Relaxed point defects in Pd2Si (P-62m)

Each is one defect in a periodic cell, named by the atoms that it adds and removes. Nearby atoms may have rearranged, and its site needn't be the most stable one. Unless it was free, the lattice is the bulk crystal's, which may come from another functional.

One interstitial S atom (Pd54SSi27), relaxed in r2SCAN with the lattice free:
82
Lattice="0 0.0001 -10.6535 0 -11.2244 -0.0001 -9.7206 5.6122 0" pbc="T T T"
Pd -1.301 -9.045 -10.645
Si -9.681 -5.591 -10.65
Si -3.238 -5.615 -10.65
Pd -0.698 -5.532 -10.645
Pd -4.851 -3.568 -10.617
Pd -0.927 -2.399 -10.617
Pd -7.678 -2.199 -10.645
Si -6.48 0.042 -10.65
Pd -3.9 0.415 -10.617
Si -6.466 -7.463 -8.902
Pd -2.336 -7.047 -8.888
Pd -4.922 -5.688 -8.857
Pd -8.892 -4.094 -8.888
Si -9.706 -1.851 -8.923
Pd -8.171 -0.023 -8.888
Pd -5.7 1.537 -8.857
Pd -8.775 4.211 -8.857
Si -3.207 -9.287 -8.828
Pd -2.43 -4.047 -8.832
Si -6.516 -3.729 -8.828
Pd -5.526 -1.442 -8.832
Pd -1.722 -0.063 -8.832
Si -9.675 1.851 -8.828
Si -3.226 -1.851 -8.008
Pd -1.261 -8.986 -7.098
Pd -4.408 -7.873 -7.1
Si -9.678 -5.567 -7.103
Si -3.218 -5.629 -7.103
Pd -0.667 -5.597 -7.098
Pd -7.139 -5.476 -7.1
Pd -4.685 -3.518 -7.093
Pd -1.053 -2.281 -7.093
Pd -7.749 -2.194 -7.098
Si -6.502 0.031 -7.103
Pd -3.94 0.246 -7.093
Pd -7.85 2.185 -7.099
Si -3.226 -1.851 -5.377
Si -3.212 -9.292 -5.328
Si -6.466 -7.463 -5.32
Pd -2.343 -7.048 -5.326
Pd -4.929 -5.672 -5.33
Pd -8.887 -4.1 -5.326
Pd -2.402 -4.085 -5.347
Si -6.509 -3.73 -5.328
Si -9.706 -1.851 -5.314
Pd -5.573 -1.448 -5.347
Pd -8.168 -0.017 -5.326
Pd -1.703 -0.02 -5.347
Pd -5.684 1.535 -5.33
Si -9.677 1.858 -5.328
Pd -8.786 4.197 -5.33
Pd -1.268 -8.996 -3.568
Pd -4.423 -7.865 -3.554
Si -9.678 -5.572 -3.56
Si -3.222 -5.627 -3.56
Pd -0.672 -5.586 -3.568
Pd -7.14 -5.493 -3.554
Pd -4.65 -3.499 -3.586
Pd -1.086 -2.26 -3.586
Pd -7.738 -2.194 -3.567
Si -6.497 0.034 -3.56
Pd -3.941 0.207 -3.586
Pd -7.836 2.193 -3.554
Si -3.226 -1.851 -2.601
Si -3.224 -9.306 -1.822
Si -6.466 -7.463 -1.777
Pd -2.336 -7.061 -1.771
Pd -4.919 -5.671 -1.795
Pd -8.879 -4.087 -1.771
Pd -2.414 -4.104 -1.817
Si -6.491 -3.734 -1.821
Pd -5.583 -1.427 -1.817
Pd -8.183 -0.016 -1.771
Pd -1.68 -0.021 -1.817
Pd -5.688 1.526 -1.795
Si -9.683 1.875 -1.821
Pd -8.791 4.206 -1.795
Si -9.706 -1.851 -1.747
S -3.226 -1.851 -0.39
Pd -4.434 -7.863 -0.005
Pd -7.135 -5.503 -0.005
Pd -7.829 2.202 -0.005
